Relaxed surfaces of Sr4SeSb2 (I-42d)

Miller indices refer to the conventional cell with roughly a = 9.8 Å, c = 9.8 Å. A slab's termination, or an adsorbate's site, needn't be the most stable one. Unless it was free, the lattice is the bulk crystal's, which may come from another functional.

A (100) slab (12 Sb, 6 Se and 24 Sr atoms), relaxed in r2SCAN+rVV10 with the first 17 atoms held:
42
Lattice="9.7547 0 0 0 9.8607 0 0 0 30.0321" pbc="T T F"
Sr 7.963 4.387 12.577
Sr 6.669 7.939 12.577
Sb 7.316 1.233 13.14
Sr 0.695 0.543 13.674
Sr 4.182 1.922 13.674
Sb 1.258 3.698 14.321
Sb 3.619 8.628 14.321
Sr 4.182 5.474 14.967
Sr 0.695 6.852 14.967
Sb 7.316 6.163 15.501
Sr 7.963 3.009 16.064
Sr 6.669 9.317 16.064
Se 0 0 16.759
Se 4.877 2.465 16.759
Sr 1.792 3.009 17.455
Sr 3.085 9.317 17.455
Sb 2.439 6.163 18.018
Sr 3.619 9.211 7.867
Sb 2.502 6.311 8.331
Sr 5.519 5.588 8.992
Sr 9.2 6.733 8.956
Sb 6.508 8.681 9.215
Sb 8.261 3.724 9.366
Sr 9.123 0.673 10.14
Sr 5.706 1.864 10.306
Sb 2.578 1.04 10.531
Sr 1.781 4.126 10.825
Sr 2.936 7.757 11.306
Se 4.818 4.9 11.935
Se 9.688 7.457 11.974
Sr 5.514 5.49 18.435
Sr 9.116 6.838 18.435
Sb 8.347 3.7 19.426
Sb 6.283 8.629 19.424
Sr 9.191 0.409 19.95
Sr 5.44 2.056 19.944
Sb 2.438 1.235 20.26
Sr 1.616 4.411 20.921
Sr 3.258 7.919 20.922
Se 4.574 5.033 21.426
Se 0.299 7.298 21.424
Sr 7.313 6.164 21.627

A (100) slab (12 Sb, 6 Se and 24 Sr atoms), relaxed in r2SCAN+rVV10:
42
Lattice="9.7547 0 0 0 9.8607 0 0 0 30.0321" pbc="T T F"
Se 0.395 9.689 7.995
Sr 1.126 2.765 8.392
Sr 3.212 8.896 8.411
Sb 2.487 5.774 8.952
Sr 9.244 6.939 9.325
Sr 5.536 5.503 9.735
Sb 8.272 3.736 10.015
Sb 6.191 8.59 10.008
Sr 9.052 0.497 10.763
Sr 5.647 1.805 10.954
Sb 2.498 1.182 11.244
Sr 1.824 4.286 11.835
Sr 3.037 7.863 11.921
Se -0.001 7.39 12.562
Se 4.874 4.911 12.684
Sr 7.996 4.396 13.249
Sr 6.675 7.941 13.232
Sb 7.329 1.226 13.853
Sr 0.703 0.538 14.37
Sr 4.173 1.928 14.371
Sb 1.248 3.698 15.016
Sb 3.622 8.628 15.016
Sr 4.173 5.468 15.662
Sr 0.703 6.858 15.662
Sb 7.329 6.17 16.179
Sr 7.996 3 16.783
Sr 6.675 9.315 16.8
Se 4.874 2.485 17.348
Se -0.001 0.005 17.47
Sr 3.037 9.393 18.111
Sr 1.824 3.109 18.197
Sb 2.498 6.213 18.788
Sr 5.647 5.591 19.078
Sr 9.052 6.899 19.269
Sb 8.272 3.66 20.017
Sb 6.191 8.666 20.024
Sr 5.536 1.893 20.297
Sr 9.244 0.456 20.707
Sb 2.487 1.622 21.08
Sr 1.126 4.63 21.64
Sr 3.212 8.36 21.621
Se 0.395 7.567 22.037

A (100) slab (12 Sb, 6 Se and 24 Sr atoms), relaxed in r2SCAN+rVV10 with the first 17 atoms held:
42
Lattice="9.7547 0 0 0 9.8607 0 0 0 29.4984" pbc="T T F"
Sb 2.439 6.163 12.044
Sr 5.573 5.474 12.577
Sr 9.059 6.852 12.577
Sb 8.496 3.698 13.224
Sb 6.136 8.628 13.224
Sr 9.059 0.543 13.87
Sr 5.573 1.922 13.87
Sb 2.439 1.233 14.404
Sr 1.792 4.387 14.967
Sr 3.085 7.939 14.967
Se 4.877 4.93 15.663
Se 0 7.396 15.663
Sr 7.963 4.387 16.358
Sr 6.669 7.939 16.358
Sb 7.316 1.233 16.921
Sr 0.695 0.543 17.455
Sr 4.182 1.922 17.455
Sr 0.604 0.628 7.884
Sr 4.273 1.837 7.884
Sb 1.585 3.611 8.191
Sb 3.293 8.715 8.191
Sr 4.19 5.707 9.027
Sr 0.688 6.619 9.027
Sb 7.316 6.163 9.568
Sr 8.007 3.121 10.103
Sr 6.625 9.205 10.103
Se 9.619 0.15 10.753
Se 5.013 2.315 10.753
Sr 1.828 3 11.471
Sr 3.049 9.326 11.471
Sb 1.306 3.7 18.059
Sb 3.571 8.626 18.059
Sr 4.218 5.57 18.886
Sr 0.659 6.756 18.886
Sb 7.316 6.163 19.152
Sr 7.893 3.034 19.875
Sr 6.739 9.292 19.875
Se 9.74 0.594 20.586
Se 4.892 1.871 20.586
Sr 2.112 3.086 21.115
Sr 2.765 9.24 21.115
Sb 2.439 6.163 21.668

A (112) slab (12 Sb, 6 Se and 24 Sr atoms), relaxed in r2SCAN+rVV10 with the first 18 atoms held:
42
Lattice="8.4786 0 0 0 13.7953 0 0 0 27.121" pbc="T T F"
Sr 6.607 1.759 11.399
Sr 2.368 8.588 11.399
Sr 0.936 4.224 11.711
Sr 5.176 6.122 11.711
Sr 7.869 12.036 12.301
Sr 3.63 12.105 12.301
Sb 1.287 0.835 12.809
Sb 5.527 9.512 12.809
Sr 3.798 2.673 13.757
Sb 6.885 4.283 13.78
Sb 2.645 6.063 13.78
Sr 8.037 7.673 13.757
Se 5.489 0 14.297
Se 1.25 10.346 14.297
Sr 7.98 1.69 15.41
Sr 3.74 8.657 15.41
Sr 6.548 11.122 15.722
Sr 2.308 13.02 15.722
Sr 3.637 10.687 7.956
Sr 7.876 13.455 7.956
Sb 0.159 2.724 8.53
Sr 6.435 5.028 8.513
Sr 2.195 5.319 8.513
Sb 4.399 7.623 8.53
Sb 1.15 11.325 9.647
Sb 5.389 12.817 9.647
Sr 2.61 0.952 9.791
Sr 6.849 9.394 9.791
Se 4.19 3.584 10.21
Se 8.429 6.762 10.21
Sr 5.014 5.098 16.643
Sr 0.775 5.249 16.643
Sb 2.788 2.507 16.815
Sb 7.027 7.839 16.815
Sr 5.309 0.596 17.835
Sr 1.069 9.75 17.835
Sb 3.986 11.289 17.779
Sb 8.225 12.853 17.779
Se 7.07 3.245 18.015
Se 2.831 7.102 18.015
Sr 0.819 1.66 19.083
Sr 5.058 8.687 19.083

A (211) slab (12 Sb, 6 Se and 24 Sr atoms), relaxed in r2SCAN+rVV10 with the first 16 atoms held:
42
Lattice="8.4786 0 0 0.1226 13.8699 0 0 0 27.3374" pbc="T T F"
Sr 1.691 5.062 11.658
Sr 5.988 6.985 11.689
Sr 7.593 12.929 12.178
Sr 3.354 12.963 12.238
Se 1.372 1.666 12.711
Sb 5.711 10.307 12.695
Sr 7.36 3.471 13.624
Sb 4.201 5.154 13.725
Se 8.479 6.861 13.709
Sr 3.18 8.482 13.673
Sb 5.574 0.79 14.176
Sb 1.471 11.192 14.239
Sr 3.063 2.526 15.3
Sr 7.42 9.426 15.32
Sr 4.558 11.972 15.648
Sr 0.254 0.026 15.679
Sr 3.495 0.404 7.995
Sr 0.517 6.127 8.403
Sb 2.582 3.434 8.538
Sr 4.795 5.804 8.459
Se 6.805 8.217 8.821
Sb 1.605 12.331 9.522
Sr 4.611 10.348 9.609
Sr 0.113 1.536 9.667
Se 5.748 13.792 9.935
Sb 2.818 7.689 10.199
Sb 7.081 4.287 10.321
Sr 0.308 9.616 10.85
Sr 4.497 2.535 11.253
Sr 6.055 6.068 16.171
Sr 1.978 6.063 16.502
Se 4.138 8.76 16.672
Sb 8.439 3.299 16.865
Se 2.953 13.748 17.5
Sr 5.757 1.295 17.566
Sr 1.568 10.624 17.614
Sb 7.133 12.137 17.879
Sb 8.309 7.751 18.265
Sb 4.266 4.216 18.423
Sr 5.854 9.517 18.986
Sr 1.966 2.152 19.05
Sr 7.246 4.975 19.387

A (001) slab (24 Sb, 12 Se and 48 Sr atoms), relaxed in r2SCAN+rVV10 with the first 38 atoms held:
84
Lattice="9.7547 0 0 0 19.5095 0 0 0 30.1911" pbc="T T F"
Sr 7.963 4.182 12.087
Sr 1.792 5.573 12.087
Sr 7.963 13.937 12.087
Sr 1.792 15.327 12.087
Se 4.877 4.877 12.63
Se 4.877 14.632 12.63
Sr 4.182 1.792 13.174
Sr 5.573 7.963 13.174
Sr 4.182 11.547 13.174
Sr 5.573 17.717 13.174
Sb 7.316 1.258 13.863
Sb 2.439 8.496 13.863
Sb 7.316 11.013 13.863
Sb 2.439 18.251 13.863
Sr 0.695 1.792 14.552
Sr 9.059 7.963 14.552
Sr 0.695 11.547 14.552
Sr 9.059 17.717 14.552
Se 0 4.877 15.096
Se 0 14.632 15.096
Sr 6.669 4.182 15.639
Sr 3.085 5.573 15.639
Sr 6.669 13.937 15.639
Sr 3.085 15.327 15.639
Sb 3.619 2.439 16.328
Sb 6.136 7.316 16.328
Sb 3.619 12.193 16.328
Sb 6.136 17.071 16.328
Sr 6.669 0.695 17.017
Sr 3.085 9.059 17.017
Sr 6.669 10.45 17.017
Sr 3.085 18.814 17.017
Se 0 0 17.561
Se 0 9.755 17.561
Sr 0.695 3.085 18.104
Sr 9.059 6.669 18.104
Sr 0.695 12.84 18.104
Sr 9.059 16.424 18.104
Se 0.008 0.008 8.143
Sr 0.466 2.879 8.34
Sr 9.287 16.64 8.335
Sr 9.159 6.438 8.417
Sr 0.593 13.077 8.409
Sb 7.207 3.915 8.831
Sb 2.467 5.868 8.795
Sb 7.284 13.636 8.794
Sb 2.544 15.599 8.828
Sr 4.227 3.03 9.689
Sr 5.456 6.651 9.743
Sr 5.525 16.468 9.708
Sr 4.295 12.862 9.754
Se 4.876 0.011 10.472
Sr 7.889 0.664 10.535
Se 4.881 9.74 10.477
Sr 1.863 18.845 10.547
Sr 1.952 8.958 10.686
Sr 7.81 10.547 10.695
Sb 8.535 7.433 11.336
Sb 1.224 12.06 11.319
Sb 1.259 2.456 11.44
Sb 8.491 17.065 11.427
Sb 7.297 13.353 18.742
Sb 2.455 15.896 18.747
Sb 7.221 3.661 18.864
Sb 2.534 6.106 18.859
Sr 4.115 2.901 19.482
Sr 5.643 6.85 19.487
Se 4.915 0.003 19.73
Se 4.838 9.751 19.718
Sr 4.193 12.803 19.666
Sr 5.557 16.465 19.657
Sr 7.993 0.507 20.427
Sr 1.762 9.245 20.437
Sr 7.889 10.443 20.517
Sr 1.858 18.823 20.501
Sb 1.072 2.434 21.386
Sb 8.682 7.323 21.385
Sb 0.843 12.11 21.401
Sb 8.913 17.154 21.403
Sr 8.1 4.222 21.797
Sr 1.654 5.53 21.791
Sr 7.823 14.192 21.852
Sr 1.932 15.076 21.856
Se 4.879 14.63 22.042
